Relaxed point defects in NiSi (Pnma)

Each is one defect in a periodic cell, named by the atoms that it adds and removes. Nearby atoms may have rearranged, and its site needn't be the most stable one. Unless it was free, the lattice is the bulk crystal's, which may come from another functional.

One interstitial Ga atom (GaNi32Si32), relaxed in r2SCAN with the lattice free:
65
Lattice="5.1714 6.7904 5.5721 5.1591 6.7903 -5.5608 -5.159 6.7904 5.5606" pbc="T T T"
Ni 5.242 7.599 -4.569
Si 4.257 5.925 -3.278
Si 4.175 9.001 -3.206
Si 6.396 11.033 -2.06
Ni 2.553 5.932 -1.771
Ni 2.495 9.326 -1.739
Ni 5.164 9.276 -1.023
Si 3.529 7.653 -0.498
Si 3.474 11.033 -0.383
Si 1.777 2.429 0.397
Si 1.777 6.057 0.397
Si 6.85 9.361 0.439
Si 6.85 12.706 0.439
Si 1.663 9.354 0.454
Si 1.663 12.713 0.454
Ga 0.125 4.243 0.939
Ni 0.083 7.677 0.992
Ni 5.209 7.657 1.031
Ni 0.049 11.033 1.027
Ni 5.226 11.033 1.043
Ni 5.209 14.41 1.031
Ni 2.615 4.243 1.663
Ni 2.659 7.68 1.716
Ni 2.619 11.033 1.743
Ni 7.814 11.033 1.705
Ni 2.659 14.387 1.716
Ni 7.747 14.37 1.702
Si 4.267 5.956 2.262
Si -0.902 9.351 2.282
Si 4.275 9.35 2.305
Si 4.275 12.717 2.305
Si 4.267 16.111 2.262
Si -0.984 6.275 2.355
Ni -0.899 4.243 3.084
Si 0.965 7.649 3.226
Si 0.926 11.033 3.241
Si 6.112 11.033 3.22
Si 0.965 14.417 3.226
Si 6.08 14.422 3.238
Ni -2.665 5.951 3.822
Ni 2.612 5.996 3.801
Ni -2.606 9.345 3.79
Ni 2.556 9.304 3.785
Ni 2.556 12.762 3.785
Ni 2.612 16.07 3.801
Ni 0.005 6 4.538
Ni -0.03 9.334 4.476
Ni 5.154 9.35 4.52
Ni -0.03 12.732 4.476
Ni 5.154 12.716 4.52
Ni 5.139 16.13 4.483
Si -1.636 11.033 5.038
Si 3.379 11.033 4.974
Si -1.63 7.624 5.063
Si 3.543 7.658 5.081
Si 3.543 14.409 5.081
Si 3.546 17.824 5.063
Si 1.649 9.291 5.994
Si 1.649 12.776 5.994
Ni 0.017 11.033 6.578
Ni 2.489 11.033 7.147
Ni 2.588 14.488 7.263
Si 0.904 11.033 8.771
Si 0.921 14.435 8.799
Ni -0.02 12.727 10.044
